Relaxed crystal structures

Bi2RuO5 (P21/c), relaxed in r2SCAN:
{"group": "P2_1/c", "cell": {"a": 3.893, "b": 15.275, "c": 7.947, "beta": 93.97}, "sites": [["Bi", "4e", 0.1828, 0.2454, 0.3205], ["Bi", "4e", 0.2489, 0.5757, 0.8661], ["Ru", "4e", 0.2404, 0.5672, 0.4175], ["O", "4e", 0.1431, 0.1719, 0.5809], ["O", "4e", 0.2049, 0.5014, 0.2119], ["O", "4e", 0.2421, 0.6422, 0.6289], ["O", "4e", 0.2569, 0.0458, 0.0629], ["O", "4e", 0.2714, 0.6775, 0.2824]]}

BiRuO4 (C2/c), relaxed in r2SCAN:
{"group": "C2/c", "cell": {"a": 11.837, "b": 4.838, "c": 5.386, "beta": 105.18}, "sites": [["Ru", "4c", 0.25, 0.25, 0], ["Bi", "4e", 0, 0.2546, 0.25], ["O", "8f", 0.1914, 0.0446, 0.6802], ["O", "8f", 0.0964, 0.4055, 0.9605]]}

BiBeRuO5 (P-1), relaxed in r2SCAN:
{"group": "P-1", "cell": {"a": 5.345, "b": 5.45, "c": 7.034, "alpha": 103.49, "beta": 101.76, "gamma": 107.56}, "sites": [["Bi", "2i", 0.3755, 0.6795, 0.2062], ["Be", "2i", 0.2964, 0.6785, 0.747], ["Ru", "1a", 0, 0, 0], ["Ru", "1b", 0, 0, 0.5], ["O", "2i", 0.0894, 0.6853, 0.8872], ["O", "2i", 0.106, 0.956, 0.2576], ["O", "2i", 0.257, 0.3769, 0.6114], ["O", "2i", 0.2994, 0.8914, 0.6193], ["O", "2i", 0.3936, 0.2455, 0.0551]]}

BiRuSiO5 (C2/c), relaxed in r2SCAN:
{"group": "C2/c", "cell": {"a": 6.595, "b": 9.156, "c": 6.937, "beta": 113.83}, "sites": [["Bi", "4e", 0, 0.172, 0.25], ["Ru", "4b", 0.5, 0, 0.5], ["Si", "4e", 0, 0.183, 0.75], ["O", "4e", 0.5, 0.0915, 0.75], ["O", "8f", 0.1812, 0.0801, 0.9284], ["O", "8f", 0.3911, 0.2156, 0.3818]]}

BiGaSiO5 (C2/c), no spin, relaxed in r2SCAN:
{"group": "C2/c", "cell": {"a": 6.588, "b": 8.942, "c": 6.852, "beta": 112.48}, "sites": [["Bi", "4e", 0, 0.1807, 0.25], ["Ga", "4b", 0.5, 0, 0.5], ["Si", "4e", 0, 0.1767, 0.75], ["O", "4e", 0.5, 0.0769, 0.75], ["O", "8f", 0.1837, 0.0719, 0.922], ["O", "8f", 0.3947, 0.2151, 0.3841]]}

BiRuO3F (Cc), relaxed in r2SCAN:
{"group": "Cc", "cell": {"a": 11.986, "b": 4.989, "c": 5.445, "beta": 106.52}, "sites": [["Ru", "4a", 0.25, 0.2205, 0], ["Bi", "4a", 0.0096, 0.2715, 0.2696], ["O", "4a", 0.1904, 0.0606, 0.6679], ["F", "4a", 0.3128, 0.4431, 0.3407], ["O", "4a", 0.1015, 0.3994, 0.9801], ["O", "4a", 0.4048, 0.087, 0.0412]]}

BiRuO3F2 (C2/c), relaxed in r2SCAN:
{"group": "C2/c", "cell": {"a": 6.158, "b": 9.401, "c": 7.285, "beta": 112.07}, "sites": [["Bi", "4e", 0, 0.1996, 0.25], ["Ru", "4b", 0.5, 0, 0.5], ["O", "4e", 0.5, 0.0608, 0.75], ["F", "8f", 0.1718, 0.042, 0.9251], ["O", "8f", 0.414, 0.1927, 0.4291]]}

BiRuO3(OH)2 (Cc), relaxed in r2SCAN:
{"group": "Cc", "cell": {"a": 6.493, "b": 8.836, "c": 7.147, "beta": 108.71}, "sites": [["Bi", "4a", 0.025, 0.1616, 0.275], ["Ru", "4a", 0.5115, 0.0032, 0.4492], ["O", "4a", 0.5202, 0.0767, 0.7033], ["O", "4a", 0.2023, 0.0625, 0.9154], ["O", "4a", 0.8157, 0.9211, 0.0023], ["O", "4a", 0.3838, 0.1879, 0.3371], ["O", "4a", 0.6139, 0.8026, 0.5452], ["H", "4a", 0.1437, 0.1528, 0.8386], ["H", "4a", 0.8439, 0.8337, 0.0909]]}

BiRuO4 (C2/c), relaxed in HSEsol:
{"group": "C2/c", "cell": {"a": 11.682, "b": 4.77, "c": 5.341, "beta": 104.77}, "sites": [["Ru", "4c", 0.25, 0.25, 0], ["Bi", "4e", 0, 0.2534, 0.25], ["O", "8f", 0.1912, 0.0388, 0.6858], ["O", "8f", 0.0969, 0.4071, 0.9602]]}

BiRuO4 (Pna21), relaxed in r2SCAN:
{"group": "Pna2_1", "cell": {"a": 5.459, "b": 4.797, "c": 11.6}, "sites": [["Ru", "4a", 0.1375, -0.0031, 0.25], ["Bi", "4a", 0.0226, 0.4921, 0.0027], ["O", "4a", 0.1744, 0.1482, 0.0965], ["O", "4a", 0.1386, 0.8436, 0.4048], ["O", "4a", 0.4186, 0.2065, 0.3035], ["O", "4a", 0.8561, 0.7912, 0.1936]]}

BiRuO4 (P2/c), relaxed in r2SCAN:
{"group": "P2/c", "cell": {"a": 5.119, "b": 5.567, "c": 5.42, "beta": 97.56}, "sites": [["Bi", "2e", 0, 0.7961, 0.25], ["Ru", "2f", 0.5, 0.3446, 0.25], ["O", "4g", 0.2944, 0.4129, 0.5271], ["O", "4g", 0.2506, 0.1097, 0.1153]]}

BiRuO4 (Pbcn), relaxed in r2SCAN:
{"group": "Pbcn", "cell": {"a": 5.125, "b": 12.361, "c": 5.142}, "sites": [["Bi", "4c", 0, 0.1653, 0.25], ["Ru", "4c", 0, 0.4309, 0.25], ["O", "8d", 0.2067, 0.4552, 0.5596], ["O", "8d", 0.2169, 0.3194, 0.1133]]}
